Relaxed crystal structures

Ca4O3(OH)2 (P-3m1), relaxed in r2SCAN+rVV10:
{"group": "P-3m1", "cell": {"a": 3.429, "c": 13.08}, "sites": [["Ca", "2c", 0, 0, 0.3146], ["Ca", "2d", "1/3", "2/3", 0.1046], ["O", "1a", 0, 0, 0], ["O", "2d", "1/3", "2/3", 0.4058], ["O", "2d", "1/3", "2/3", 0.7907], ["H", "2d", "1/3", "2/3", 0.4795]]}

SrCa4O5 (I4/m), relaxed in r2SCAN+rVV10:
{"group": "I4/m", "cell": {"a": 7.674, "c": 4.87}, "sites": [["Sr", "2a", 0, 0, 0], ["Ca", "8h", 0.1978, 0.3998, 0], ["O", "2b", 0, 0, 0.5], ["O", "8h", 0.3094, 0.1053, 0]]}

CaSiO3 (Pm-3m), relaxed in r2SCAN+rVV10:
{"group": "Pm-3m", "cell": {"a": 3.564}, "sites": [["Ca", "1b", 0.5, 0.5, 0.5], ["Si", "1a", 0, 0, 0], ["O", "3d", 0.5, 0, 0]]}

SrCa3O4 (Cmmm), relaxed in r2SCAN+rVV10:
{"group": "Cmmm", "cell": {"a": 9.752, "b": 6.901, "c": 3.445}, "sites": [["Sr", "2a", 0, 0, 0], ["Ca", "2b", 0.5, 0, 0], ["Ca", "4f", 0.25, 0.25, 0.5], ["O", "4g", 0.2549, 0, 0], ["O", "4j", 0, 0.2604, 0.5]]}
